Relaxed structures from a DFT study of the gas-phase ligand exchange ReCl5 + Si2H6 → ReHCl4 + SiH3SiH2Cl

They can include metastable forms and fragments. Learned potentials proposed many of the starting structures.

The products' complex (5 Cl, 6 H, 1 Re and 2 Si atoms, triplet), relaxed in ωB97X-D3(BJ):
14
pbc="F F F"
Re 0.319 -1.929 0.305
Cl 1.449 -3.715 0.948
Cl 0.557 -1.028 -1.797
Cl 1.905 -0.5 1.187
Cl -2.314 1.55 1.11
Cl -1.481 -3.175 -0.362
Si 0.751 2.209 -0.419
H 1.087 2.603 0.966
H 1.909 1.689 -1.171
H 0.162 3.377 -1.131
Si -1.051 0.748 -0.308
H -0.53 -1.637 1.671
H -1.88 0.401 -1.473
H -0.883 -0.594 0.474

The reactants' complex (5 Cl, 6 H, 1 Re and 2 Si atoms, triplet), relaxed in ωB97X-D3(BJ):
14
pbc="F F F"
Re 1.123 1.669 0.1
Cl 0.627 2.823 2.019
Cl 1.734 -0.103 1.359
Cl 3.022 2.726 -0.198
Cl 1.407 0.371 -1.796
Cl -0.355 2.937 -1.023
Si -1.405 -0.295 -0.223
H -2.647 -0.172 0.585
H -1.649 0.178 -1.598
H -0.59 0.783 0.502
Si -0.429 -2.391 0.028
H 0.855 -2.512 -0.692
H -1.424 -3.343 -0.539
H -0.27 -2.671 1.476

The reactants' complex (5 Cl, 6 H, 1 Re and 2 Si atoms, triplet), relaxed in ωB97X-V:
14
pbc="F F F"
Re 1.16 1.712 0.1
Cl 0.572 2.817 2.034
Cl 1.815 -0.059 1.35
Cl 3.026 2.848 -0.141
Cl 1.522 0.446 -1.813
Cl -0.343 2.95 -1.036
Si -1.429 -0.321 -0.22
H -2.64 -0.119 0.618
H -1.678 0.126 -1.606
H -0.512 0.737 0.421
Si -0.487 -2.449 0.035
H 0.771 -2.579 -0.735
H -1.509 -3.397 -0.487
H -0.268 -2.712 1.479
